Relaxed structures from a DFT study of one Ga atom on free-standing graphene with a divacancy

They can include metastable forms and reference structures, such as a clean host or a free molecule. Learned potentials proposed many of the starting structures, and made any amorphous part.

A slab (C70Ga), relaxed in r2SCAN+rVV10:
71
Lattice="14.7285 0 0 -7.3642 12.7552 0 0 0 14" pbc="T T F"
C 12.994 0.023 5.931
C 6.746 0.345 5.949
C 9.192 0.386 5.936
C 11.633 0.46 5.921
C 1.685 1.465 5.943
C 13.841 1.49 5.931
C 6.697 1.77 5.949
C 9.129 1.806 5.938
C 11.523 1.85 5.933
C 0.454 2.191 5.934
C 2.952 2.311 5.947
C 7.908 2.504 5.944
C 10.322 2.543 5.938
C 12.782 2.45 5.92
C 0.537 3.698 5.935
C 2.997 3.775 5.945
C -1.886 3.867 5.931
C 7.92 3.93 5.947
C 10.364 3.945 5.937
C -0.634 4.515 5.931
C 1.782 4.478 5.939
C 4.241 4.564 5.949
C 11.626 4.601 5.935
C 9.149 4.654 5.943
C 1.84 5.949 5.938
C -3.068 6.013 5.94
C -0.594 5.952 5.934
C 4.293 6.024 5.947
C 9.179 6.07 5.948
C -1.811 6.68 5.94
C 0.637 6.678 5.935
C 3.079 6.725 5.941
C 10.438 6.74 5.948
C 5.531 6.799 5.949
C -1.783 8.099 5.947
C 0.67 8.116 5.937
C 3.132 8.186 5.938
C 5.593 8.271 5.945
C -0.551 8.821 5.944
C 1.899 8.864 5.936
C 4.377 8.973 5.94
C 6.838 9.043 5.948
C -0.542 10.249 5.948
C 1.912 10.293 5.936
C 4.43 10.44 5.936
C 6.937 10.562 5.943
C 0.673 10.982 5.941
C 3.137 11.046 5.933
C 5.693 11.265 5.935
C 0.622 12.405 5.942
C 3.072 12.454 5.933
C 4.291 0.293 5.959
C 4.235 1.704 5.953
C 5.46 2.458 5.952
C 5.472 3.886 5.952
C 6.701 4.634 5.951
C 6.734 6.072 5.951
C 7.965 6.797 5.952
C -4.256 8.151 5.956
C 8.006 8.235 5.953
C -2.998 8.806 5.956
C 9.255 8.891 5.958
C -2.966 10.215 5.963
C -5.417 10.303 5.962
C -4.157 10.903 5.966
C -1.761 10.948 5.957
C -6.469 11.246 5.952
C -4.267 12.294 5.962
C -1.824 12.365 5.957
C -5.61 12.734 5.952
Ga 12.828 1.097 8.08

A slab (C70Ga), relaxed in r2SCAN+rVV10:
71
Lattice="14.7285 0 0 -7.3642 12.7552 0 0 0 14" pbc="T T F"
C 1.735 0.003 5.983
C 4.268 0.304 6.033
C 1.662 1.486 5.976
C 13.826 1.526 6.013
C 4.211 1.714 6.01
C 0.418 2.204 5.988
C 2.926 2.322 5.985
C 5.437 2.466 6.023
C 0.511 3.716 6.001
C 2.973 3.787 5.979
C 5.449 3.893 6.007
C -0.658 4.525 6.035
C 1.756 4.49 5.986
C 4.216 4.572 5.983
C 6.679 4.64 6.023
C -0.62 5.963 6.037
C 1.814 5.958 5.993
C 4.267 6.031 5.976
C 6.711 6.079 6.005
C 0.61 6.687 6.018
C 3.052 6.732 5.982
C 5.506 6.804 5.979
C 7.941 6.803 6.024
C 0.642 8.126 6.029
C 3.103 8.192 5.99
C 7.98 8.24 6.015
C 5.564 8.273 5.969
C 1.872 8.872 6.019
C 4.345 8.976 5.977
C 6.808 9.04 5.978
C 1.884 10.3 6.044
C 4.388 10.438 5.998
C 6.897 10.557 5.953
C 3.109 11.052 6.047
C -6.498 11.269 6.022
C 5.656 11.274 5.967
C -4.291 12.305 6.028
C 12.971 0.028 6.054
C 6.724 0.354 6.065
C 9.172 0.394 6.104
C 11.615 0.467 6.116
C 6.676 1.778 6.058
C 9.111 1.81 6.112
C 11.508 1.854 6.122
C 7.889 2.51 6.081
C 10.313 2.543 6.122
C 12.765 2.458 6.078
C -1.908 3.87 6.073
C 7.899 3.937 6.063
C 10.346 3.951 6.101
C 11.602 4.608 6.087
C 9.13 4.659 6.077
C -3.093 6.021 6.07
C 9.158 6.076 6.056
C -1.835 6.691 6.057
C 10.413 6.748 6.064
C -1.808 8.108 6.059
C -4.282 8.162 6.062
C -3.025 8.817 6.066
C -0.577 8.831 6.051
C 9.23 8.903 6.051
C -2.991 10.225 6.064
C -5.44 10.314 6.061
C -0.567 10.258 6.059
C -4.185 10.914 6.058
C -1.788 10.957 6.061
C 0.646 10.99 6.063
C -1.847 12.374 6.054
C 0.6 12.414 6.079
C 3.058 12.466 6.098
Ga 6.937 12.01 8.047

A slab (C70Ga), relaxed in r2SCAN+rVV10:
71
Lattice="14.7285 0 0 -7.3642 12.7552 0 0 0 14" pbc="T T F"
C 1.679 1.478 5.955
C 13.834 1.482 6.036
C 4.227 1.699 6.028
C 0.438 2.195 5.956
C 2.948 2.314 5.982
C 5.452 2.451 6.031
C 0.527 3.711 5.983
C 2.991 3.775 5.965
C 5.464 3.879 6.006
C -0.645 4.511 6.031
C 1.772 4.479 5.965
C 4.233 4.559 5.976
C 6.694 4.626 6.023
C -0.605 5.948 6.034
C 1.83 5.947 5.978
C 4.284 6.019 5.97
C 6.726 6.064 6.007
C 0.625 6.672 6.009
C 3.069 6.721 5.971
C 5.521 6.793 5.98
C 7.955 6.788 6.029
C 0.656 8.111 6.025
C 3.12 8.18 5.98
C 7.994 8.226 6.021
C 5.579 8.262 5.975
C 1.886 8.858 6.008
C 4.363 8.964 5.975
C 6.825 9.035 5.988
C 1.898 10.285 6.029
C 4.41 10.429 5.988
C 6.917 10.547 5.978
C 3.125 11.037 6.02
C 8.237 11.225 5.996
C 5.673 11.265 5.978
C -5.636 12.723 6.036
C 5.6 12.748 5.996
C 4.277 0.286 6.076
C 6.735 0.337 6.075
C 9.183 0.378 6.074
C 11.626 0.446 6.055
C 6.69 1.761 6.061
C 9.124 1.794 6.086
C 11.521 1.837 6.094
C 12.776 2.437 6.091
C 7.903 2.493 6.071
C 10.327 2.526 6.099
C -1.894 3.848 6.078
C 7.913 3.921 6.058
C 10.36 3.934 6.095
C 9.144 4.643 6.074
C 11.617 4.589 6.089
C -3.078 6.003 6.077
C 9.171 6.06 6.061
C -1.822 6.675 6.064
C 10.428 6.73 6.073
C -4.267 8.143 6.076
C -1.795 8.092 6.073
C -3.011 8.8 6.087
C -0.563 8.814 6.06
C 9.243 8.881 6.055
C -2.978 10.208 6.099
C -0.554 10.242 6.074
C -5.429 10.293 6.055
C -4.172 10.897 6.094
C -1.775 10.941 6.095
C 0.66 10.974 6.06
C -4.28 12.284 6.09
C -1.836 12.357 6.087
C 0.612 12.398 6.071
C 3.068 12.447 6.054
Ga 0.422 0.73 8.045

A slab (C70Ga), relaxed in r2SCAN+rVV10:
71
Lattice="14.7285 0 0 -7.3642 12.7552 0 0 0 14" pbc="T T F"
C 7.887 10.904 6.722
C -0.521 1.855 6.76
C 12.947 2.469 6.883
C -1.82 3.9 6.938
C 10.43 6.731 6.949
C 7.972 8.121 6.928
C -4.314 8.155 6.942
C 9.182 8.857 6.904
C 6.709 10.19 6.914
C -5.584 10.288 6.861
Ga 0.001 -0.001 6.989
C 11.712 1.742 6.998
C 10.48 2.453 7.005
C 0.653 2.566 6.982
C 8.001 3.884 7.025
C 10.46 3.88 6.969
C 0.631 3.959 7.034
C -0.61 4.635 6.98
C 6.77 4.594 7.037
C 9.229 4.587 6.98
C 11.675 4.601 6.957
C -3.068 6.025 6.96
C -0.623 6.049 7.001
C 6.76 6.006 7.008
C 9.215 6.005 6.956
C 0.601 6.749 7.037
C 5.523 6.711 7.023
C 7.984 6.707 6.961
C -1.854 6.751 6.978
C 3.048 8.14 7.046
C 5.501 8.11 7.007
C -1.868 8.169 6.993
C 0.591 8.162 7.044
C 4.27 8.82 7.016
C 6.73 8.797 6.964
C -3.099 8.876 6.971
C -0.639 8.872 7.033
C 4.251 10.228 7.019
C -3.118 10.303 7.013
C 5.469 10.906 7.038
C -4.35 11.014 7.005
C 9.217 0.343 7.068
C 11.7 0.309 7.116
C 4.284 0.374 7.124
C 6.75 0.356 7.088
C 1.892 1.849 7.109
C 4.316 1.79 7.12
C 6.771 1.771 7.088
C 9.234 1.756 7.051
C 3.11 2.528 7.088
C 5.548 2.486 7.099
C 8.006 2.468 7.058
C 3.091 3.936 7.075
C 5.542 3.897 7.074
C 1.86 4.646 7.068
C 4.314 4.616 7.074
C 1.838 6.045 7.056
C 4.296 6.023 7.055
C 3.065 6.733 7.056
C 1.82 8.859 7.054
C -0.644 10.288 7.06
C 1.814 10.27 7.066
C -1.873 11 7.064
C 0.591 10.985 7.074
C 3.045 10.966 7.067
C -4.339 12.445 7.149
C -1.856 12.413 7.091
C 0.612 12.399 7.077
C 3.077 12.381 7.084
C 5.5 12.282 7.234
C 1.86 0.47 7.278
